Relaxed surfaces of Ti6Sn4W3MoO32 (P1)

Miller indices refer to the conventional cell with roughly a = 5.6 Å, b = 4.6 Å, c = 20.6 Å, alpha = 90.0°, beta = 97.8°, gamma = 90.1°. A slab's termination, or an adsorbate's site, needn't be the most stable one. Unless it was free, the lattice is the bulk crystal's, which may come from another functional.

A (001) slab (1 Mo, 32 O, 4 Sn, 6 Ti and 3 W atoms), relaxed in r2SCAN with the first 22 atoms held:
46
Lattice="4.6393 0 0 -0.0132 5.5798 0 0 0 33.1023" pbc="T T F"
O 0.921 0.679 12.447
O 1.387 3.466 12.446
O 3.395 2.122 13.356
O 3.549 4.911 13.355
Ti 4.621 0.996 14.149
Ti 2.319 3.787 14.147
O 1.261 2.098 14.939
O 1.042 4.888 14.94
O 3.572 0.63 15.746
O 3.374 3.421 15.746
Ti 2.317 1.761 16.547
Ti -0.01 4.55 16.549
O 1.062 0.632 17.354
O 1.245 3.421 17.355
O 3.368 2.099 18.161
O 3.574 4.889 18.163
Ti 0.006 0.996 18.947
Ti 2.294 3.786 18.949
O 1.234 2.121 19.745
O 1.069 4.911 19.746
O 3.716 0.678 20.657
O 3.233 3.468 20.657
O 1.351 0.285 7.41
O 0.971 3.075 7.37
O 3.551 1.526 8.35
O 3.401 4.305 8.328
Mo 2.32 0.076 8.753
W 0.074 2.871 8.793
O 1.005 4.497 9.737
O 1.295 1.727 9.751
O 3.201 0.266 10.71
O 3.737 3.066 10.703
Sn 2.348 1.87 11.588
Sn 4.601 4.667 11.584
Sn 2.286 1.873 21.515
Sn 0.018 4.664 21.516
O 1.438 0.265 22.392
O 0.876 3.055 22.39
O 3.337 1.711 23.365
O 3.612 4.502 23.367
W 2.366 0.107 24.335
W 4.598 2.895 24.337
O 1.089 1.52 24.759
O 1.224 4.311 24.76
O 3.304 0.278 25.731
O 3.654 3.065 25.729

A (001) slab (2 Mo, 64 O, 8 Sn, 12 Ti and 6 W atoms), relaxed in r2SCAN with the first 52 atoms held:
92
Lattice="4.6393 0 0 -0.0132 5.5798 0 0 0 53.4498" pbc="T T F"
O 3.572 0.63 15.746
O 3.374 3.421 15.746
Ti 2.317 1.761 16.547
Ti -0.01 4.55 16.549
O 1.062 0.632 17.354
O 1.245 3.421 17.355
O 3.368 2.099 18.161
O 3.574 4.889 18.163
Ti 0.006 0.996 18.947
Ti 2.294 3.786 18.949
O 1.234 2.121 19.745
O 1.069 4.911 19.746
O 3.716 0.678 20.657
O 3.233 3.468 20.657
Sn 2.285 1.873 21.512
Sn 0.019 4.663 21.514
O 1.438 0.264 22.392
O 0.876 3.055 22.391
O 3.338 1.711 23.364
O 3.611 4.5 23.367
W 2.364 0.107 24.334
W 4.598 2.894 24.334
O 1.091 1.524 24.751
O 1.223 4.312 24.755
O 3.305 0.275 25.73
O 3.657 3.061 25.732
O 0.993 0.486 27.718
O 1.353 3.276 27.756
O 3.418 1.717 28.679
O 3.557 4.52 28.702
W 0.093 0.287 29.139
Mo 2.329 3.072 29.096
O 1.023 1.908 30.083
O 1.299 4.719 30.098
O 3.756 0.477 31.052
O 3.204 3.257 31.058
Sn 4.62 2.08 31.928
Sn 2.352 4.863 31.933
O 1.405 0.878 32.793
O 0.926 3.671 32.795
O 3.567 2.323 33.702
O 3.4 5.114 33.703
Ti 2.337 1.199 34.494
Ti 4.626 3.988 34.496
O 1.06 2.3 35.288
O 1.266 5.09 35.287
O 3.392 0.833 36.094
O 3.577 3.622 36.094
Ti 0.008 1.962 36.897
Ti 2.322 4.753 36.894
O 1.263 0.833 37.702
O 1.067 3.624 37.702
O 1.353 0.283 7.408
O 0.972 3.073 7.37
O 3.553 1.524 8.35
O 3.401 4.303 8.327
Mo 2.321 0.075 8.752
W 0.075 2.871 8.793
O 1.295 1.726 9.75
O 1.004 4.496 9.736
O 3.201 0.264 10.71
O 3.737 3.065 10.703
Sn 2.348 1.869 11.587
Sn 4.601 4.665 11.583
O 0.921 0.678 12.446
O 1.387 3.465 12.444
O 3.397 2.122 13.355
O 3.547 4.911 13.354
Ti 2.318 3.786 14.149
Ti 4.622 0.995 14.15
O 1.261 2.099 14.937
O 1.041 4.889 14.938
O 3.593 2.301 38.507
O 3.373 5.09 38.506
Ti 2.312 1.199 39.298
Ti 0.011 3.989 39.295
O 1.087 2.324 40.091
O 1.24 5.114 40.09
O 3.252 0.881 41.001
O 3.72 3.67 41.001
Sn 0.036 2.076 41.862
Sn 2.291 4.866 41.86
O 0.895 0.468 42.736
O 1.442 3.257 42.737
O 3.63 1.913 43.711
O 3.342 4.702 43.709
W 4.616 0.306 44.681
W 2.37 3.099 44.68
O 1.242 1.723 45.104
O 1.094 4.512 45.103
O 3.671 0.477 46.072
O 3.309 3.271 46.075
